Relaxed structures from a DFT study of N in place of O at the 180° domain wall on (100) in polar orthorhombic (Pca21) ZrO2

They can include metastable forms and reference structures, such as a clean host or a free molecule. Learned potentials proposed many of the starting structures, and made any amorphous part.

The defect with the wall at one place (NO127Zr64, charge -1), relaxed in r2SCAN+rVV10:
192
Lattice="5.0826 5.0604 0 -5.0826 5.0604 0 -0.0706 -0.079 42.0612" pbc="T T T"
Zr 0.076 4.963 0.16
Zr 0.076 10.024 0.16
O -2.794 5.824 0.621
O 2.288 5.824 0.621
O -1.262 3.433 1.278
O -1.262 8.493 1.278
O 1.278 3.626 1.38
O 1.278 8.687 1.38
O -0.467 0.783 1.974
O -0.467 5.843 1.974
Zr -2.442 4.925 2.458
Zr 2.641 4.925 2.457
Zr 0.053 2.581 2.787
Zr 0.053 7.641 2.787
O -3.109 6.673 3.273
O 1.973 6.673 3.273
O -1.193 3.962 3.88
O 3.889 3.962 3.88
O -3.739 3.943 4.02
O 1.343 3.943 4.02
O -0.605 1.591 4.568
O -0.605 6.652 4.568
Zr -2.473 2.574 5.084
Zr -2.473 7.634 5.084
Zr 0.069 4.924 5.418
Zr 0.069 9.984 5.418
O -3.153 5.913 5.933
O 1.93 5.913 5.932
O -1.198 3.546 6.488
O -1.198 8.607 6.488
O 1.343 3.552 6.656
O 1.344 8.612 6.656
O -0.617 0.852 7.197
O -0.616 5.912 7.197
Zr -2.473 4.923 7.723
Zr 2.61 4.923 7.723
Zr 0.067 2.57 8.053
Zr 0.067 7.631 8.053
O -3.158 6.641 8.57
O 1.924 6.641 8.57
O -1.198 3.944 9.115
O 3.885 3.944 9.115
O -3.74 3.944 9.285
O 1.343 3.944 9.285
O -0.614 1.58 9.831
O -0.615 6.64 9.832
Zr -2.475 2.569 10.359
Zr -2.475 7.629 10.359
Zr 0.071 4.922 10.69
Zr 0.071 9.982 10.69
O -3.149 5.904 11.198
O 1.933 5.904 11.198
O -1.197 3.547 11.746
O -1.197 8.607 11.746
O 1.343 3.542 11.906
O 1.343 8.602 11.906
O -0.595 0.838 12.482
O -0.595 5.898 12.482
Zr -2.473 4.915 12.995
Zr 2.61 4.915 12.995
Zr 0.078 2.569 13.325
Zr 0.078 7.629 13.325
O -3.109 6.671 13.804
O 1.973 6.671 13.804
O -1.208 3.919 14.382
O 3.875 3.919 14.382
O -3.751 3.969 14.506
O 1.332 3.969 14.506
O -0.487 1.626 15.164
O -0.487 6.686 15.165
Zr -2.479 2.554 15.621
Zr -2.478 7.614 15.621
Zr 0.1 4.898 15.942
Zr 0.1 9.958 15.942
O -2.825 5.758 16.327
O 2.258 5.758 16.327
O 1.246 3.33 17.073
O -1.295 3.658 17.07
O 1.245 8.39 17.073
O -1.295 8.718 17.07
O 0.234 0.701 17.81
O 0.236 5.76 17.81
Zr -2.683 4.901 18.243
Zr 2.401 4.9 18.243
Zr -0.111 2.556 18.565
Zr -0.112 7.614 18.567
O -2.1 6.69 18.969
O 2.984 6.691 18.967
O -3.924 3.974 19.639
O 1.16 3.974 19.642
O -1.383 3.916 19.76
O 3.699 3.915 19.761
O 0.523 1.608 20.328
O 0.524 6.666 20.328
Zr 2.411 2.574 20.865
Zr 2.414 7.632 20.86
Zr -0.119 4.914 21.194
Zr -0.122 9.98 21.19
O 3.084 5.894 21.647
O -1.993 5.899 21.652
O 1.142 3.532 22.243
O 1.142 8.595 22.233
O -1.399 3.551 22.405
O -1.398 8.616 22.406
O 0.56 0.848 22.931
O 0.563 5.906 22.931
Zr -2.669 4.913 23.494
Zr 2.416 4.922 23.503
Zr -0.133 2.551 23.84
Zr -0.127 7.619 23.821
O -1.982 6.633 24.307
O 3.113 6.627 24.302
O -3.952 3.938 24.836
O 1.136 3.943 24.864
O -1.407 3.948 25.05
O 3.677 3.922 25.052
O 0.586 1.565 25.57
O 0.561 6.617 25.552
Zr 2.405 2.565 26.125
Zr -2.702 2.607 26.168
Zr -0.125 4.931 26.451
Zr -0.122 9.957 26.478
O -1.951 5.938 26.97
O 3.086 5.934 26.986
O 1.141 3.565 27.499
N 1.128 8.624 27.527
O -1.368 3.564 27.691
O -1.447 8.628 27.698
O 0.564 0.917 28.222
O 0.538 5.9 28.241
Zr -2.695 4.898 28.718
Zr 2.403 4.956 28.74
Zr -0.108 7.674 29.042
Zr -0.12 2.594 29.079
O -2.016 6.664 29.615
O 3.106 6.661 29.625
O -3.941 3.981 30.198
O 1.141 3.959 30.152
O -1.403 3.963 30.336
O 3.685 3.977 30.323
O 0.546 1.606 30.892
O 0.575 6.654 30.867
Zr 2.426 2.57 31.344
Zr -2.665 2.586 31.375
Zr -0.121 4.942 31.695
Zr 4.962 4.936 31.705
O -1.97 5.931 32.266
O 3.106 5.933 32.265
O 1.145 3.571 32.785
O 1.146 8.623 32.804
O -1.397 3.56 32.967
O -1.395 8.618 32.961
O 0.569 0.865 33.52
O 0.564 5.928 33.514
Zr -2.659 4.939 34.007
Zr 2.42 4.935 33.999
Zr -0.118 2.586 34.33
Zr -0.12 7.647 34.335
O -1.973 6.652 34.896
O 3.109 6.651 34.893
O -3.935 3.952 35.429
O 1.147 3.95 35.423
O -1.393 3.964 35.592
O 3.688 3.964 35.591
O 0.562 1.596 36.157
O 0.563 6.654 36.156
Zr -2.658 2.579 36.637
Zr 2.423 2.581 36.638
Zr -0.116 4.93 36.972
Zr -0.115 9.991 36.972
O -1.981 5.917 37.521
O 3.101 5.916 37.522
O 1.151 3.566 38.063
O 1.151 8.625 38.064
O -1.395 3.54 38.2
O -1.396 8.6 38.2
O 0.524 0.832 38.815
O 0.524 5.892 38.816
Zr -2.642 4.926 39.269
Zr 2.441 4.926 39.269
Zr -0.143 2.582 39.6
Zr -0.142 7.642 39.6
O -2.113 6.719 40.114
O 2.97 6.719 40.114
O -3.868 3.884 40.703
O 1.214 3.884 40.702
O -1.329 4.07 40.806
O 3.754 4.07 40.806
O 0.222 1.685 41.464
O 0.222 6.746 41.464
Zr -2.664 2.546 41.897
Zr 2.418 2.546 41.896

The defect with the wall at one place (NO127Zr64, charge -1), relaxed in r2SCAN+rVV10:
192
Lattice="5.0826 5.0604 0 -5.0826 5.0604 0 -0.0706 -0.079 42.0612" pbc="T T T"
Zr 0.086 4.954 0.174
Zr 0.086 10.014 0.175
O -2.803 5.817 0.601
O 2.279 5.817 0.601
O -1.248 3.435 1.26
O -1.248 8.495 1.26
O 1.293 3.618 1.363
O 1.292 8.678 1.362
O -0.466 0.787 1.951
O -0.465 5.846 1.951
Zr -2.435 4.925 2.471
Zr 2.647 4.924 2.471
Zr 0.066 2.579 2.802
Zr 0.065 7.637 2.803
O -3.099 6.676 3.249
O 1.982 6.674 3.25
O -1.18 3.968 3.866
O 3.902 3.968 3.865
O -3.727 3.943 3.998
O 1.356 3.942 4.004
O -0.594 1.592 4.543
O -0.594 6.651 4.546
Zr -2.459 2.582 5.097
Zr -2.461 7.642 5.102
Zr 0.087 4.926 5.438
Zr 0.083 9.99 5.43
O -3.138 5.914 5.904
O 1.949 5.916 5.911
O -1.183 3.546 6.479
O -1.181 8.609 6.473
O 1.36 3.564 6.647
O 1.359 8.616 6.628
O -0.602 0.86 7.169
O -0.596 5.923 7.171
Zr -2.454 4.927 7.728
Zr 2.628 4.934 7.738
Zr 0.079 2.563 8.09
Zr 0.088 7.639 8.059
O -3.121 6.659 8.539
O 1.934 6.647 8.563
O -1.18 3.97 9.112
O 3.908 3.956 9.099
O -3.718 3.972 9.236
O 1.364 3.951 9.281
O -0.559 1.596 9.818
O -0.599 6.654 9.809
Zr -2.468 2.606 10.391
Zr -2.456 7.647 10.354
Zr 0.103 4.948 10.693
Zr 0.119 9.95 10.716
O 1.967 5.893 11.193
O -3.141 5.97 11.211
O -1.129 3.558 11.734
O -1.208 8.615 11.742
O 1.366 3.558 11.936
N 1.38 8.617 11.908
O -0.582 5.925 12.444
O -0.627 0.87 12.46
Zr -2.453 4.888 12.956
Zr 2.632 4.922 12.982
Zr 0.102 2.556 13.308
Zr 0.126 7.658 13.264
O -3.167 6.612 13.866
O 1.94 6.603 13.884
O -1.169 3.912 14.378
O 3.915 3.938 14.38
O -3.705 3.924 14.605
O 1.373 3.93 14.576
O -0.603 1.559 15.116
O -0.616 6.613 15.12
Zr -2.447 2.547 15.614
Zr -2.441 7.6 15.596
Zr 0.088 4.914 15.928
Zr 0.091 9.966 15.938
O -3.152 5.911 16.512
O 1.928 5.908 16.512
O -1.176 3.547 17.022
O -1.175 8.602 17.023
O 1.368 3.532 17.211
O 1.368 8.595 17.222
O -0.611 0.845 17.75
O -0.606 5.902 17.755
Zr -2.452 4.915 18.248
Zr 2.626 4.909 18.245
Zr 0.088 2.558 18.569
Zr 0.086 7.616 18.574
O -3.152 6.62 19.143
O 1.931 6.618 19.143
O -1.178 3.922 19.66
O 3.904 3.923 19.661
O -3.719 3.932 19.847
O 1.363 3.933 19.844
O -0.606 1.564 20.387
O -0.608 6.624 20.389
Zr -2.456 2.552 20.884
Zr -2.457 7.614 20.885
Zr -4.998 4.909 21.212
Zr 0.084 4.909 21.212
O -3.148 5.904 21.771
O 1.934 5.903 21.771
O -1.181 3.543 22.297
O -1.182 8.604 22.297
O 1.36 3.532 22.473
O 1.36 8.593 22.474
O -0.602 0.841 23.026
O -0.601 5.901 23.026
Zr -2.459 4.913 23.521
Zr 2.623 4.914 23.521
Zr 0.085 2.56 23.851
Zr 0.085 7.621 23.851
O -3.138 6.635 24.395
O 1.945 6.634 24.395
O -1.183 3.928 24.933
O 3.9 3.928 24.933
O -3.725 3.942 25.093
O 1.357 3.942 25.092
O -0.583 1.582 25.678
O -0.583 6.643 25.678
Zr -2.459 2.562 26.156
Zr -2.459 7.623 26.156
Zr -4.993 4.908 26.486
Zr 0.09 4.908 26.486
O -3.1 5.87 26.999
O 1.983 5.87 26.999
O -1.196 3.563 27.572
O -1.196 8.623 27.572
O 1.344 3.507 27.692
O 1.344 8.567 27.692
O -0.478 0.791 28.36
O -0.477 5.851 28.36
Zr -2.467 4.926 28.782
Zr 2.616 4.926 28.782
Zr 0.107 2.581 29.104
Zr 0.106 7.641 29.104
O -2.812 6.782 29.518
O 2.27 6.782 29.518
O -1.283 3.824 30.26
O 3.8 3.824 30.26
O -3.824 4.151 30.259
O 1.258 4.151 30.259
O 0.248 1.723 31.003
O 0.248 6.783 31.003
Zr -2.676 2.584 31.405
Zr 2.407 2.584 31.405
Zr -0.099 4.928 31.727
Zr -0.099 9.989 31.727
O -2.091 5.855 32.161
O 2.992 5.854 32.161
O 1.173 3.513 32.827
O 1.173 8.574 32.827
O -1.37 3.564 32.945
O -1.37 8.625 32.945
O 0.529 0.813 33.526
O 0.529 5.873 33.526
Zr -2.655 4.915 34.021
Zr 2.428 4.915 34.021
Zr -0.108 2.57 34.353
Zr -0.108 7.63 34.353
O -1.991 6.654 34.841
O 3.092 6.654 34.841
O -3.922 3.948 35.427
O 1.16 3.948 35.427
O -1.381 3.944 35.575
O 3.701 3.944 35.575
O 0.559 1.589 36.14
O 0.559 6.649 36.14
Zr -2.652 2.572 36.652
Zr 2.431 2.572 36.652
Zr -0.107 4.919 36.989
Zr -0.107 9.979 36.989
O -1.984 5.899 37.487
O 3.099 5.899 37.487
O 1.162 3.549 38.051
O 1.162 8.609 38.051
O -1.386 3.533 38.184
O -1.386 8.594 38.184
O 0.523 0.82 38.794
O 0.523 5.88 38.794
Zr -2.632 4.916 39.284
Zr 2.45 4.916 39.284
Zr -0.137 2.572 39.614
Zr -0.137 7.633 39.614
O -2.117 6.717 40.087
O 2.965 6.717 40.087
O -3.856 3.873 40.688
O 1.227 3.873 40.688
O -1.315 4.066 40.786
O 3.767 4.066 40.787
O 0.209 1.676 41.446
O 0.208 6.737 41.445
Zr -2.652 2.539 41.912
Zr 2.431 2.538 41.911

The defect with the wall at one place (NO127Zr64, charge -1), relaxed in r2SCAN+rVV10:
192
Lattice="5.0826 5.0604 0 -5.0826 5.0604 0 -0.0706 -0.079 42.0612" pbc="T T T"
Zr 0.074 4.958 0.166
Zr 0.074 10.019 0.165
O -2.802 5.819 0.614
O 2.278 5.818 0.615
O -1.264 3.43 1.272
O -1.265 8.491 1.272
O 1.276 3.62 1.375
O 1.276 8.682 1.375
O -0.474 0.781 1.966
O -0.473 5.841 1.967
Zr -2.447 4.921 2.463
Zr 2.635 4.921 2.463
Zr 0.049 2.577 2.793
Zr 0.049 7.638 2.792
O -3.114 6.67 3.265
O 1.969 6.671 3.264
O -1.197 3.96 3.875
O 3.885 3.961 3.876
O -3.744 3.939 4.014
O 1.339 3.939 4.015
O -0.61 1.587 4.56
O -0.61 6.648 4.56
Zr -2.478 2.571 5.089
Zr -2.478 7.631 5.089
Zr 0.065 4.921 5.424
Zr 0.065 9.981 5.424
O -3.157 5.908 5.924
O 1.926 5.908 5.924
O -1.202 3.541 6.484
O -1.202 8.601 6.484
O 1.339 3.55 6.65
O 1.339 8.61 6.65
O -0.621 0.849 7.188
O -0.621 5.909 7.188
Zr -2.477 4.919 7.728
Zr 2.606 4.919 7.728
Zr 0.063 2.566 8.059
Zr 0.063 7.626 8.058
O -3.161 6.639 8.561
O 1.921 6.639 8.561
O -1.202 3.942 9.11
O 3.88 3.942 9.111
O -3.744 3.939 9.279
O 1.338 3.939 9.28
O -0.618 1.576 9.823
O -0.618 6.636 9.823
Zr -2.48 2.566 10.365
Zr -2.48 7.626 10.364
Zr 0.067 4.919 10.696
Zr 0.066 9.978 10.696
O -3.152 5.899 11.19
O 1.931 5.899 11.189
O -1.201 3.542 11.741
O -1.201 8.602 11.742
O 1.338 3.54 11.901
O 1.338 8.6 11.901
O -0.599 0.834 12.473
O -0.598 5.895 12.474
Zr -2.477 4.911 13.001
Zr 2.606 4.91 13
Zr 0.074 2.564 13.33
Zr 0.074 7.624 13.332
O -3.111 6.67 13.797
O 1.971 6.669 13.796
O -1.212 3.916 14.377
O 3.87 3.916 14.379
O -3.756 3.966 14.5
O 1.327 3.965 14.502
O -0.489 1.622 15.156
O -0.489 6.681 15.159
Zr -2.482 2.55 15.626
Zr -2.485 7.613 15.63
Zr 0.099 4.891 15.948
Zr 0.097 9.955 15.947
O -2.829 5.756 16.32
O 2.257 5.751 16.316
O 1.237 3.325 17.072
O -1.3 3.657 17.069
O 1.24 8.387 17.061
O -1.3 8.717 17.07
O 0.235 0.702 17.804
O 0.239 5.762 17.803
Zr -2.688 4.897 18.244
Zr 2.397 4.91 18.251
Zr -0.126 2.546 18.583
Zr -0.117 7.613 18.566
O -2.099 6.687 18.965
O 2.986 6.691 18.953
O -3.936 3.968 19.613
O 1.151 3.975 19.64
O -1.391 3.934 19.77
O 3.691 3.911 19.768
O 0.54 1.603 20.333
O 0.513 6.655 20.319
Zr 2.4 2.573 20.853
Zr 2.378 7.675 20.9
Zr -0.122 4.929 21.186
Zr -0.119 9.953 21.212
O -1.978 5.923 21.671
O 3.062 5.918 21.688
O 1.145 3.558 22.246
N 1.132 8.619 22.272
O -1.365 3.564 22.417
O -1.442 8.627 22.421
O 0.547 0.906 22.962
O 0.526 5.893 22.978
Zr -2.696 4.898 23.448
Zr 2.403 4.956 23.467
Zr -0.116 2.596 23.811
Zr -0.106 7.676 23.775
O -2.024 6.669 24.336
O 3.099 6.665 24.346
O -3.938 3.986 24.933
O 1.145 3.965 24.887
O -1.4 3.963 25.065
O 3.688 3.979 25.051
O 0.544 1.611 25.623
O 0.572 6.659 25.599
Zr -2.664 2.588 26.104
Zr 2.427 2.573 26.074
Zr -0.118 4.943 26.425
Zr 4.964 4.938 26.436
O -1.97 5.933 26.994
O 3.107 5.935 26.993
O 1.148 3.571 27.515
O 1.148 8.623 27.534
O -1.395 3.563 27.699
O -1.393 8.621 27.693
O 0.573 0.865 28.247
O 0.568 5.928 28.241
Zr -2.658 4.94 28.737
Zr 2.421 4.937 28.73
Zr -0.115 2.587 29.059
Zr -0.116 7.647 29.065
O -1.966 6.649 29.629
O 3.117 6.648 29.626
O -3.933 3.953 30.158
O 1.149 3.951 30.152
O -1.393 3.959 30.331
O 3.689 3.959 30.33
O 0.574 1.592 30.875
O 0.575 6.651 30.874
Zr -2.656 2.577 31.371
Zr 2.425 2.579 31.373
Zr -0.114 4.934 31.701
Zr -0.114 9.995 31.7
O -1.965 5.928 32.259
O 3.117 5.927 32.26
O 1.15 3.565 32.786
O 1.15 8.624 32.787
O -1.391 3.556 32.962
O -1.392 8.617 32.962
O 0.574 0.864 33.509
O 0.573 5.924 33.509
Zr -2.655 4.934 34.01
Zr 2.427 4.934 34.01
Zr -0.116 2.58 34.339
Zr -0.116 7.641 34.338
O -1.969 6.649 34.888
O 3.114 6.649 34.888
O -3.933 3.947 35.42
O 1.15 3.947 35.419
O -1.392 3.959 35.589
O 3.691 3.959 35.589
O 0.565 1.59 36.149
O 0.566 6.65 36.149
Zr -2.658 2.578 36.644
Zr 2.425 2.578 36.644
Zr -0.116 4.928 36.978
Zr -0.115 9.988 36.978
O -1.981 5.912 37.515
O 3.101 5.913 37.515
O 1.151 3.561 38.057
O 1.151 8.621 38.057
O -1.396 3.538 38.197
O -1.396 8.598 38.197
O 0.522 0.829 38.808
O 0.522 5.889 38.808
Zr -2.642 4.922 39.276
Zr 2.44 4.922 39.275
Zr -0.145 2.578 39.605
Zr -0.145 7.638 39.605
O -2.118 6.718 40.106
O 2.966 6.717 40.107
O -3.869 3.878 40.697
O 1.213 3.879 40.697
O -1.329 4.068 40.8
O 3.753 4.068 40.8
O 0.215 1.681 41.458
O 0.213 6.741 41.458
Zr -2.667 2.541 41.903
Zr 2.416 2.541 41.902

The defect with the wall at one place (NO127Zr64, charge -1), relaxed in r2SCAN+rVV10:
192
Lattice="5.0826 5.0604 0 -5.0826 5.0604 0 -0.0706 -0.079 42.0612" pbc="T T T"
Zr 0.074 4.96 0.165
Zr 0.074 10.021 0.165
O -2.804 5.821 0.615
O 2.279 5.821 0.615
O -1.265 3.433 1.272
O -1.265 8.493 1.272
O 1.276 3.623 1.375
O 1.276 8.684 1.375
O -0.474 0.784 1.967
O -0.474 5.844 1.966
Zr -2.448 4.925 2.463
Zr 2.635 4.925 2.463
Zr 0.049 2.58 2.793
Zr 0.048 7.641 2.792
O -3.115 6.674 3.266
O 1.967 6.674 3.265
O -1.198 3.964 3.876
O 3.884 3.964 3.876
O -3.745 3.943 4.016
O 1.338 3.942 4.016
O -0.612 1.591 4.56
O -0.612 6.652 4.56
Zr -2.479 2.576 5.09
Zr -2.479 7.636 5.09
Zr 0.063 4.926 5.424
Zr 0.063 9.986 5.424
O -3.16 5.915 5.926
O 1.923 5.915 5.925
O -1.204 3.547 6.484
O -1.204 8.607 6.484
O 1.338 3.556 6.653
O 1.338 8.616 6.652
O -0.625 0.855 7.187
O -0.625 5.916 7.187
Zr -2.479 4.925 7.729
Zr 2.603 4.926 7.73
Zr 0.06 2.572 8.059
Zr 0.06 7.632 8.059
O -3.168 6.643 8.565
O 1.914 6.643 8.565
O -1.205 3.949 9.111
O 3.878 3.949 9.111
O -3.746 3.944 9.285
O 1.336 3.943 9.286
O -0.628 1.58 9.818
O -0.629 6.641 9.818
Zr -2.482 2.573 10.367
Zr -2.482 7.633 10.367
Zr 0.061 4.928 10.697
Zr 0.061 9.987 10.696
O -3.167 5.914 11.197
O 1.917 5.913 11.197
O -1.204 3.549 11.742
O -1.204 8.61 11.742
O 1.336 3.553 11.915
O 1.336 8.613 11.913
O -0.623 0.855 12.455
O -0.622 5.916 12.454
Zr -2.482 4.923 13.004
Zr 2.601 4.923 13.004
Zr 0.066 2.569 13.335
Zr 0.064 7.631 13.335
O 1.926 6.65 13.822
O -3.153 6.65 13.824
O -1.203 3.946 14.375
O 3.88 3.947 14.376
O 1.339 3.945 14.538
O -3.747 3.951 14.533
O -0.599 1.592 15.106
O -0.601 6.651 15.105
Zr -2.479 2.575 15.637
Zr -2.477 7.638 15.643
Zr 0.075 4.921 15.97
Zr 0.071 9.984 15.971
O -3.117 5.878 16.431
O 1.977 5.873 16.425
O -1.214 3.565 17.014
O -1.212 8.632 17.013
O 1.325 3.52 17.147
O 1.325 8.577 17.126
O -0.495 0.812 17.798
O -0.487 5.86 17.779
Zr -2.48 4.926 18.255
Zr 2.597 4.947 18.272
Zr 0.103 2.589 18.601
Zr 0.091 7.649 18.583
O -2.803 6.79 18.95
O 2.218 6.785 18.961
O -1.294 3.841 19.709
O 3.781 3.839 19.71
O -3.847 4.157 19.675
O 1.243 4.157 19.715
O 0.185 6.773 20.434
O 0.281 1.723 20.456
Zr -2.708 2.623 20.912
Zr 2.393 2.577 20.874
Zr -0.115 4.935 21.204
Zr -0.1 9.957 21.223
O -2.094 5.864 21.624
O 2.967 5.876 21.639
O 1.163 3.526 22.287
N 1.148 8.592 22.301
O -1.353 3.568 22.406
O -1.423 8.635 22.407
O 0.498 0.862 23.002
O 0.49 5.861 23.002
Zr -2.699 4.883 23.456
Zr 2.404 4.944 23.468
Zr -0.114 2.591 23.814
Zr -0.103 7.673 23.779
O -2.047 6.678 24.315
O 3.078 6.67 24.329
O -3.936 3.982 24.947
O 1.15 3.966 24.9
O 3.691 3.973 25.046
O -1.396 3.956 25.062
O 0.534 1.614 25.633
O 0.562 6.658 25.606
Zr -2.665 2.581 26.104
Zr 2.427 2.568 26.072
Zr -0.114 4.935 26.427
Zr -0.117 9.991 26.438
O -1.975 5.923 26.986
O 3.101 5.925 26.987
O 1.152 3.562 27.521
O 1.151 8.615 27.539
O -1.392 3.556 27.697
O -1.39 8.615 27.69
O 0.57 0.857 28.25
O 0.566 5.92 28.243
Zr -2.656 4.935 28.736
Zr 2.423 4.931 28.73
Zr -0.112 2.582 29.059
Zr -0.113 7.642 29.065
O -1.967 6.646 29.625
O 3.116 6.644 29.623
O -3.93 3.95 30.159
O 1.151 3.948 30.153
O -1.39 3.955 30.329
O 3.692 3.955 30.329
O 0.574 1.589 30.876
O 0.576 6.648 30.874
Zr -2.654 2.574 31.37
Zr 2.427 2.575 31.372
Zr -0.112 4.93 31.7
Zr -0.111 9.991 31.7
O -1.964 5.924 32.258
O 3.119 5.923 32.258
O 1.152 3.562 32.786
O 1.152 8.621 32.787
O -1.389 3.553 32.961
O -1.389 8.613 32.961
O 0.576 0.861 33.508
O 0.575 5.921 33.508
Zr -2.653 4.931 34.009
Zr 2.429 4.932 34.009
Zr -0.114 2.578 34.338
Zr -0.114 7.638 34.337
O -1.968 6.647 34.887
O 3.115 6.647 34.887
O -3.931 3.946 35.42
O 1.152 3.946 35.419
O -1.39 3.957 35.588
O 3.693 3.957 35.588
O 0.567 1.588 36.148
O 0.567 6.649 36.148
Zr -2.656 2.577 36.643
Zr 2.426 2.577 36.643
Zr -0.114 4.927 36.977
Zr -0.114 9.987 36.977
O -1.98 5.912 37.514
O 3.102 5.912 37.514
O 1.152 3.561 38.057
O 1.152 8.621 38.057
O -1.395 3.538 38.196
O -1.395 8.598 38.196
O 0.523 0.829 38.808
O 0.523 5.889 38.808
Zr -2.641 4.923 39.275
Zr 2.441 4.923 39.275
Zr -0.144 2.578 39.605
Zr -0.144 7.638 39.605
O -2.117 6.718 40.107
O 2.966 6.718 40.107
O -3.869 3.88 40.697
O 1.214 3.88 40.697
O -1.329 4.069 40.8
O 3.754 4.069 40.8
O 0.214 1.683 41.458
O 0.214 6.743 41.458
Zr -2.667 2.543 41.902
Zr 2.416 2.543 41.902

The defect with the wall at one place (NO127Zr64, charge -1), relaxed in r2SCAN+rVV10:
192
Lattice="5.0826 5.0604 0 -5.0826 5.0604 0 -0.0706 -0.079 42.0612" pbc="T T T"
Zr 0.072 4.958 0.166
Zr 0.072 10.019 0.166
O -2.804 5.82 0.616
O 2.278 5.819 0.615
O -1.266 3.432 1.274
O -1.266 8.493 1.274
O 1.275 3.622 1.376
O 1.275 8.683 1.376
O -0.475 0.783 1.968
O -0.475 5.843 1.968
Zr -2.449 4.924 2.464
Zr 2.634 4.925 2.463
Zr 0.048 2.579 2.793
Zr 0.047 7.64 2.793
O -3.117 6.673 3.266
O 1.966 6.673 3.266
O -1.199 3.964 3.876
O 3.883 3.964 3.876
O -3.746 3.942 4.017
O 1.337 3.942 4.017
O -0.614 1.591 4.56
O -0.614 6.651 4.56
Zr -2.48 2.576 5.09
Zr -2.48 7.636 5.09
Zr 0.062 4.926 5.425
Zr 0.062 9.986 5.425
O -3.162 5.915 5.926
O 1.921 5.915 5.926
O -1.205 3.547 6.485
O -1.205 8.608 6.485
O 1.336 3.557 6.654
O 1.336 8.617 6.654
O -0.627 0.856 7.187
O -0.627 5.917 7.187
Zr -2.481 4.927 7.73
Zr 2.602 4.927 7.73
Zr 0.058 2.572 8.059
Zr 0.058 7.633 8.059
O -3.171 6.643 8.566
O 1.911 6.643 8.566
O -1.207 3.95 9.111
O 3.876 3.95 9.111
O -3.748 3.944 9.287
O 1.334 3.943 9.287
O -0.633 1.581 9.816
O -0.633 6.641 9.816
Zr -2.485 2.574 10.368
Zr -2.484 7.634 10.368
Zr 0.058 4.929 10.696
Zr 0.058 9.989 10.696
O -3.174 5.918 11.2
O 1.909 5.918 11.199
O -1.207 3.551 11.742
O -1.207 8.611 11.742
O 1.334 3.558 11.919
O 1.333 8.617 11.918
O -0.633 0.86 12.448
O -0.632 5.92 12.448
Zr -2.485 4.926 13.006
Zr 2.598 4.926 13.006
Zr 0.059 2.571 13.334
Zr 0.058 7.631 13.336
O -3.168 6.647 13.829
O 1.913 6.646 13.829
O -1.206 3.95 14.376
O 3.875 3.95 14.376
O -3.75 3.948 14.544
O 1.334 3.946 14.549
O -0.624 1.583 15.085
O -0.625 6.642 15.088
Zr -2.484 2.577 15.64
Zr -2.486 7.638 15.645
Zr 0.065 4.925 15.976
Zr 0.061 9.989 15.97
O -3.159 5.908 16.453
O 1.93 5.908 16.456
O -1.208 3.551 17.015
O -1.206 8.612 17.01
O 1.333 3.552 17.176
O 1.333 8.606 17.157
O -0.605 0.845 17.736
O -0.596 5.909 17.736
Zr -2.478 4.923 18.268
Zr 2.599 4.928 18.277
Zr 0.064 2.563 18.633
Zr 0.071 7.64 18.599
O -3.091 6.695 19.053
O 1.956 6.679 19.071
O -1.217 3.947 19.661
O 3.864 3.928 19.654
O -3.761 4.003 19.734
O 1.319 3.987 19.777
O -0.441 1.639 20.432
O -0.495 6.7 20.424
Zr -2.508 2.594 20.915
Zr -2.495 7.627 20.885
Zr 0.098 4.923 21.215
Zr 0.098 9.91 21.24
O -2.791 5.796 21.614
O 2.254 5.76 21.598
O -1.259 3.659 22.349
O 1.244 3.351 22.354
N 1.244 8.418 22.354
O -1.335 8.719 22.359
O 0.199 0.735 23.095
O 0.232 5.761 23.11
Zr -2.693 4.851 23.469
Zr 2.389 4.922 23.493
Zr -0.1 2.566 23.823
Zr -0.087 7.655 23.793
O -2.153 6.7 24.277
O 2.982 6.699 24.283
O 1.167 3.986 24.931
O 3.704 3.948 25.047
O -3.917 4.003 24.974
O -1.377 3.928 25.055
O 0.531 6.679 25.637
O 0.496 1.635 25.655
Zr -2.667 2.578 26.108
Zr 2.423 2.563 26.076
Zr -0.112 4.928 26.431
Zr -0.117 9.983 26.441
O -1.991 5.905 26.972
O 3.084 5.908 26.972
O 1.154 3.551 27.533
O 1.154 8.605 27.551
O -1.39 3.551 27.697
O -1.388 8.61 27.692
O 0.562 0.846 28.256
O 0.557 5.907 28.253
Zr -2.657 4.928 28.737
Zr 2.422 4.924 28.732
Zr -0.11 2.577 29.063
Zr -0.112 7.637 29.068
O -1.973 6.644 29.622
O 3.111 6.642 29.619
O -3.929 3.947 30.165
O 1.153 3.945 30.16
O 3.693 3.95 30.33
O -1.389 3.95 30.33
O 0.571 1.587 30.88
O 0.572 6.645 30.879
Zr -2.654 2.57 31.371
Zr 2.427 2.571 31.373
Zr -0.111 4.925 31.702
Zr -0.111 9.986 31.702
O -1.966 5.918 32.258
O 3.116 5.918 32.258
O 1.153 3.556 32.789
O 1.153 8.615 32.79
O -1.389 3.548 32.962
O -1.389 8.609 32.962
O 0.574 0.856 33.511
O 0.573 5.915 33.512
Zr -2.654 4.927 34.01
Zr 2.429 4.928 34.01
Zr -0.114 2.574 34.34
Zr -0.114 7.634 34.339
O -1.969 6.643 34.889
O 3.114 6.643 34.889
O -3.931 3.943 35.422
O 1.151 3.942 35.422
O -1.39 3.953 35.589
O 3.692 3.953 35.589
O 0.566 1.585 36.151
O 0.566 6.646 36.151
Zr -2.657 2.574 36.645
Zr 2.425 2.574 36.645
Zr -0.115 4.923 36.979
Zr -0.115 9.983 36.979
O -1.981 5.909 37.516
O 3.101 5.909 37.516
O 1.151 3.558 38.059
O 1.151 8.618 38.059
O -1.396 3.535 38.198
O -1.396 8.595 38.198
O 0.522 0.826 38.81
O 0.522 5.886 38.81
Zr -2.643 4.92 39.276
Zr 2.44 4.92 39.276
Zr -0.145 2.575 39.606
Zr -0.146 7.636 39.606
O -2.119 6.716 40.108
O 2.964 6.716 40.108
O -3.87 3.878 40.699
O 1.212 3.878 40.699
O -1.33 4.067 40.801
O 3.752 4.067 40.801
O 0.213 1.681 41.46
O 0.212 6.741 41.46
Zr -2.667 2.542 41.903
Zr 2.415 2.542 41.903
